Relaxed structures from a DFT study of the aqueous equilibrium [RuO(OH)4] ⇌ [RuO3(OH)(H2O)]⁻ + H⁺

They can include metastable forms and fragments. Learned potentials proposed many of the starting structures.

A dissolved species with 12 outer waters (27 H, 17 O and 1 Ru atoms, charge -1, singlet), relaxed in B3LYP-D4 in a continuum of water:
45
pbc="F F F"
Ru -0.734 -0.691 -1.463
O -2.04 -0.838 -2.526
O -0.991 -2.563 -0.78
O -0.632 -0.102 0.11
O -0.329 1.171 -2.141
O 0.928 -1.217 -2.22
H -1.899 -2.67 -0.411
H 0.406 1.12 -2.773
H 1.068 -2.19 -2.112
O 0.937 -4.005 -1.879
H 1.53 -4.301 -1.172
H 0.123 -3.68 -1.412
O -0.77 -0.713 3.161
H -0.37 -1.448 2.643
H -0.263 0.081 2.883
O -3.532 -2.649 0.335
H -3.462 -1.921 1.004
H -3.719 -3.447 0.85
O 0.646 2.702 -0.122
H 0.267 2.114 -0.83
H 1.604 2.766 -0.361
O 0.835 1.442 2.299
H 0.717 1.913 1.432
H 1.168 2.108 2.919
O 3.149 -0.147 -0.897
H 2.921 -0.389 0.036
H 2.375 -0.455 -1.418
O -0.985 4.856 -0.515
H -0.493 5.567 -0.953
H -0.314 4.147 -0.344
O -3.267 -0.56 2.08
H -2.366 -0.595 2.498
H -3.891 -0.587 2.82
O 2.442 -0.766 1.677
H 1.775 -1.485 1.613
H 1.922 0.025 1.943
O 0.4 -2.664 1.526
H 0.494 -3.591 1.791
H -0.096 -2.672 0.66
O 3.306 2.557 -0.785
H 3.281 1.567 -0.885
H 3.518 2.897 -1.667
O -2.224 3.124 -2.43
H -1.875 3.795 -1.806
H -1.561 2.393 -2.376

A dissolved species with 12 outer waters (27 H, 17 O and 1 Ru atoms, charge -1, singlet), relaxed in B3LYP-D4 in a continuum of water:
45
pbc="F F F"
Ru -0.501 1.336 0.691
O -1.53 1.693 -0.61
O -1.479 -0.383 1.068
O -0.548 1.745 2.333
O 0.548 3.001 0.274
O 1.013 0.34 0.176
H -2.396 -0.179 1.353
H 1.494 2.824 0.47
H 0.89 -0.65 0.19
O 2.191 1.345 3.376
H 2.231 0.359 3.31
H 1.26 1.554 3.179
O -0.255 -2.24 2.461
H -0.868 -2.72 3.036
H -0.784 -1.515 2.01
O -4.211 0.286 1.454
H -4.779 -0.441 1.75
H -4.264 0.266 0.469
O 1.887 1.017 -2.368
H 1.631 0.764 -1.451
H 1.493 1.914 -2.474
O -2.408 -2.002 -0.903
H -1.964 -1.464 -0.199
H -1.679 -2.294 -1.493
O 2.248 -1.404 3.191
H 2.792 -1.67 2.435
H 1.336 -1.714 2.963
O -3.918 0.261 -1.325
H -3.433 -0.6 -1.328
H -3.198 0.913 -1.236
O 0.602 -0.734 -3.974
H 1.231 -0.99 -4.665
H 1.092 -0.078 -3.405
O -0.185 -2.77 -2.382
H 0.126 -2.063 -3.009
H -0.138 -3.605 -2.871
O 0.624 3.495 -2.331
H 0.566 3.371 -1.336
H 1.212 4.255 -2.455
O 3.259 2.516 1.114
H 3.584 1.808 0.538
H 2.946 2.052 1.929
O 1.108 -2.358 0.035
H 0.622 -2.608 -0.783
H 0.553 -2.635 0.792
